Relaxed crystal structures

LaBi2SbS6 (P21/m), relaxed in r2SCAN+rVV10:
{"group": "P2_1/m", "cell": {"a": 11.74, "b": 3.987, "c": 11.537, "beta": 105.98}, "sites": [["La", "2e", 0.1882, 0.25, 0.0353], ["Bi", "2e", 0.3355, 0.25, 0.4334], ["Bi", "2e", 0.595, 0.25, 0.1545], ["Sb", "2e", 0.9711, 0.25, 0.6935], ["S", "2e", 0.1174, 0.25, 0.4611], ["S", "2e", 0.2518, 0.25, 0.7982], ["S", "2e", 0.5884, 0.25, 0.41], ["S", "2e", 0.6134, 0.25, 0.9292], ["S", "2e", 0.7845, 0.25, 0.7589], ["S", "2e", 0.9665, 0.25, 0.1159]]}

Bi3SbS6 (P21/m), relaxed in r2SCAN+rVV10:
{"group": "P2_1/m", "cell": {"a": 11.443, "b": 3.956, "c": 11.575, "beta": 104.06}, "sites": [["Bi", "2e", 0.1803, 0.25, 0.0214], ["Bi", "2e", 0.3454, 0.25, 0.419], ["Sb", "2e", 0.5875, 0.25, 0.1489], ["Bi", "2e", 0.9738, 0.25, 0.6794], ["S", "2e", 0.1216, 0.25, 0.4719], ["S", "2e", 0.2606, 0.25, 0.8047], ["S", "2e", 0.5992, 0.25, 0.4199], ["S", "2e", 0.6116, 0.25, 0.9423], ["S", "2e", 0.7805, 0.25, 0.7615], ["S", "2e", 0.9598, 0.25, 0.1102]]}

Bi3SbS6 (Pm), relaxed in r2SCAN+rVV10:
{"group": "Pm", "cell": {"a": 11.665, "b": 3.966, "c": 11.679, "beta": 106.83}, "sites": [["Sb", "1a", 0.185, 0, 0.987], ["Bi", "1a", 0.3438, 0, 0.4294], ["Bi", "1a", 0.5782, 0, 0.1498], ["Bi", "1a", 0.9605, 0, 0.6679], ["S", "1a", 0.1186, 0, 0.4773], ["S", "1a", 0.2442, 0, 0.7962], ["S", "1a", 0.575, 0, 0.4017], ["S", "1a", 0.5995, 0, 0.928], ["S", "1a", 0.7703, 0, 0.7437], ["S", "1a", 0.9613, 0, 0.112], ["Bi", "1b", 0.8206, 0.5, -0.0008], ["Bi", "1b", 0.6555, 0.5, 0.5722], ["Bi", "1b", 0.417, 0.5, 0.8481], ["Sb", "1b", 0.0424, 0.5, 0.3298], ["S", "1b", 0.8708, 0.5, 0.5139], ["S", "1b", 0.7421, 0.5, 0.196], ["S", "1b", 0.419, 0.5, 0.5986], ["S", "1b", 0.3813, 0.5, 0.0639], ["S", "1b", 0.2228, 0.5, 0.2605], ["S", "1b", 0.0382, 0.5, 0.8871]]}

Bi3SbS6 (Pm), relaxed in r2SCAN+rVV10:
{"group": "Pm", "cell": {"a": 13.914, "b": 3.965, "c": 18.738, "beta": 89.91}, "sites": [["Sb", "1a", 0.086, 0, 0.901], ["Bi", "1a", 0.8829, 0, 0.5414], ["Bi", "1a", 0.3637, 0, 0.7855], ["Bi", "1a", 0.813, 0, 0.853], ["S", "1a", 0.7989, 0, 0.6769], ["S", "1a", 0.021, 0, 0.775], ["S", "1a", 0.4848, 0, 0.9134], ["S", "1a", 0.2647, 0, 0.6621], ["S", "1a", 0.7553, 0, 0.9856], ["S", "1a", 0.5381, 0, 0.5746], ["Bi", "1b", 0.4112, 0.5, 0.5906], ["Bi", "1b", 0.6107, 0.5, 0.9578], ["Bi", "1b", 0.1326, 0.5, 0.7146], ["Sb", "1b", 0.6853, 0.5, 0.6434], ["S", "1b", 0.693, 0.5, 0.819], ["S", "1b", 0.4701, 0.5, 0.7267], ["S", "1b", 0.0048, 0.5, 0.5895], ["S", "1b", 0.2235, 0.5, 0.8389], ["S", "1b", 0.7394, 0.5, 0.5179], ["S", "1b", 0.9636, 0.5, 0.9232], ["Sb", "1a", 0.5855, 0, 0.3999], ["Bi", "1a", 0.3853, 0, 0.0455], ["Bi", "1a", 0.8665, 0, 0.2843], ["Sb", "1a", 0.311, 0, 0.3568], ["S", "1a", 0.3017, 0, 0.1828], ["S", "1a", 0.525, 0, 0.2735], ["S", "1a", 0.9938, 0, 0.4123], ["S", "1a", 0.7703, 0, 0.162], ["S", "1a", 0.2613, 0, 0.4837], ["S", "1a", 0.0383, 0, 0.072], ["Bi", "1b", 0.9092, 0.5, 0.0885], ["Bi", "1b", 0.1126, 0.5, 0.4611], ["Bi", "1b", 0.6355, 0.5, 0.2144], ["Bi", "1b", 0.1821, 0.5, 0.1463], ["S", "1b", 0.1975, 0.5, 0.325], ["S", "1b", 0.9741, 0.5, 0.2241], ["S", "1b", 0.5147, 0.5, 0.089], ["S", "1b", 0.7307, 0.5, 0.3391], ["S", "1b", 0.2469, 0.5, 0.0157], ["S", "1b", 0.4654, 0.5, 0.4219]]}

Bi3SbS6 (Pm), relaxed in r2SCAN:
{"group": "Pm", "cell": {"a": 11.682, "b": 3.988, "c": 11.873, "beta": 106.52}, "sites": [["Sb", "1a", 0.183, 0, 0.989], ["Bi", "1a", 0.3476, 0, 0.4351], ["Bi", "1a", 0.5832, 0, 0.1544], ["Bi", "1a", 0.9602, 0, 0.6651], ["S", "1a", 0.1228, 0, 0.4827], ["S", "1a", 0.2588, 0, 0.809], ["S", "1a", 0.5795, 0, 0.4069], ["S", "1a", 0.6038, 0, 0.938], ["S", "1a", 0.773, 0, 0.7428], ["S", "1a", 0.9636, 0, 0.1092], ["Bi", "1b", 0.8179, 0.5, 1.0022], ["Bi", "1b", 0.6518, 0.5, 0.5743], ["Sb", "1b", 0.4209, 0.5, 0.8609], ["Bi", "1b", 0.0432, 0.5, 0.3301], ["S", "1b", 0.8748, 0.5, 0.5171], ["S", "1b", 0.7488, 0.5, 0.1988], ["S", "1b", 0.4239, 0.5, 0.6026], ["S", "1b", 0.3923, 0.5, 0.0623], ["S", "1b", 0.2364, 0.5, 0.2656], ["S", "1b", 0.046, 0.5, 0.8899]]}
